Relaxed surfaces of NaWO3 (Cmcm)

Miller indices refer to the conventional cell with roughly a = 3.9 Å, b = 62.5 Å, c = 3.9 Å. A slab's termination, or an adsorbate's site, needn't be the most stable one. Unless it was free, the lattice is the bulk crystal's, which may come from another functional.

A (010) slab (8 Na, 24 O and 8 W atoms), relaxed in r2SCAN:
40
Lattice="3.858 0 0 0 3.9044 0 0 0 43.8567" pbc="T T F"
O 0 0.976 7.392
Na 1.929 2.928 7.508
W 0 0.976 9.205
O 1.929 0.976 9.296
O 0 2.928 9.291
O 0 0.976 11.198
Na 1.929 2.928 11.187
W 0 0.976 13.133
O 1.929 0.976 13.143
O 0 2.928 13.141
O 0 0.976 15.08
Na 1.929 2.928 15.057
W 0 0.976 16.999
O 1.929 0.976 16.999
O 0 2.928 17.009
O 0 0.976 18.941
Na 1.929 2.928 18.929
O 0 2.928 20.817
W 0 0.976 20.873
O 1.929 0.976 20.866
O 0 0.976 23.039
W 0 2.928 22.984
O 1.929 2.928 22.991
Na 1.929 0.976 24.928
O 0 2.928 24.916
O 0 0.976 26.847
W 0 2.928 26.858
O 1.929 2.928 26.857
Na 1.929 0.976 28.8
O 0 2.928 28.777
O 0 0.976 30.715
W 0 2.928 30.724
O 1.929 2.928 30.713
Na 1.929 0.976 32.67
O 0 2.928 32.659
O 0 0.976 34.566
O 1.929 2.928 34.561
W 0 2.928 34.652
Na 1.929 0.976 36.349
O 0 2.928 36.465
